Relaxed surfaces of NiSiGa (P4/mbm)

Miller indices refer to the conventional cell with roughly a = 5.6 Å, c = 5.0 Å. A slab's termination, or an adsorbate's site, needn't be the most stable one. Unless it was free, the lattice is the bulk crystal's, which may come from another functional.

A (101) slab (8 Ga, 8 Ni and 8 Si atoms), relaxed in RPBE:
24
Lattice="5.7424 0 0 0 7.6426 0 0 0 20.4123" pbc="T T F"
Ga 1.664 0.697 6.859
Si 4.332 4.31 7.216
Ga 4.576 0.299 7.384
Ni 2.906 6.119 7.387
Ni 0.053 2.473 7.5
Si 1.873 3.956 7.815
Ga 0.939 6.371 8.793
Si 3.745 2.534 8.869
Ni 2.837 0.369 9.335
Ni 5.669 4.058 9.323
Si 0.876 1.762 9.597
Ga 3.92 5.832 9.567
Si 4.866 0.579 10.815
Ga 1.822 4.152 10.846
Ni 2.905 1.972 11.077
Ni 0.073 5.926 11.09
Si 1.997 7.45 11.543
Ga 4.803 3.613 11.619
Si 3.869 6.027 12.597
Ni 5.689 7.511 12.912
Ga 1.166 2.042 13.028
Ni 2.836 3.865 13.026
Si 1.411 5.674 13.196
Ga 4.078 1.645 13.554

A (101) slab with H added as an adsorbate (8 Ga, 1 H, 8 Ni and 8 Si atoms), relaxed in RPBE with the first 12 atoms held:
25
Lattice="5.7424 0 0 0 7.6426 0 0 0 20.4123" pbc="T T F"
Ga 1.664 0.697 5.609
Si 4.332 4.31 5.966
Ga 4.576 0.299 6.134
Ni 2.906 6.119 6.137
Ni 0.053 2.473 6.25
Si 1.873 3.956 6.565
Ga 0.939 6.371 7.543
Si 3.745 2.534 7.619
Ni 2.837 0.369 8.085
Ni 5.669 4.058 8.073
Si 0.876 1.762 8.347
Ga 3.92 5.832 8.317
Ga 1.891 4.187 9.525
Si 4.87 0.561 9.596
Ni 2.917 1.969 9.851
Ni 0.093 5.935 9.853
Si 2.013 7.456 10.311
Ga 4.859 3.609 10.359
Si 3.897 5.972 11.336
Ga 1.162 2.065 11.699
Ni 5.686 7.497 11.737
Ni 2.864 3.861 11.752
Si 1.443 5.651 11.907
Ga 4.201 1.84 12.434
H 4.501 6.778 12.681

A (101) slab with H added as an adsorbate (8 Ga, 1 H, 8 Ni and 8 Si atoms), relaxed in RPBE with the first 12 atoms held:
25
Lattice="5.7424 0 0 0 7.6426 0 0 0 20.4123" pbc="T T F"
Ga 1.664 0.697 5.609
Si 4.332 4.31 5.966
Ga 4.576 0.299 6.134
Ni 2.906 6.119 6.137
Ni 0.053 2.473 6.25
Si 1.873 3.956 6.565
Ga 0.939 6.371 7.543
Si 3.745 2.534 7.619
Ni 2.837 0.369 8.085
Ni 5.669 4.058 8.073
Si 0.876 1.762 8.347
Ga 3.92 5.832 8.317
Si 4.875 0.509 9.483
Ga 1.853 4.164 9.613
Ni 2.911 1.937 9.866
Ni 0.079 5.913 9.856
Ga 4.783 3.624 10.318
Si 1.982 7.411 10.285
Si 3.857 5.992 11.36
Ga 1.075 2.084 11.633
Ni 5.65 7.503 11.647
Ni 2.874 3.817 11.857
Si 1.413 5.661 11.967
Ga 4.106 1.624 12.173
H 3.542 3.053 13.148
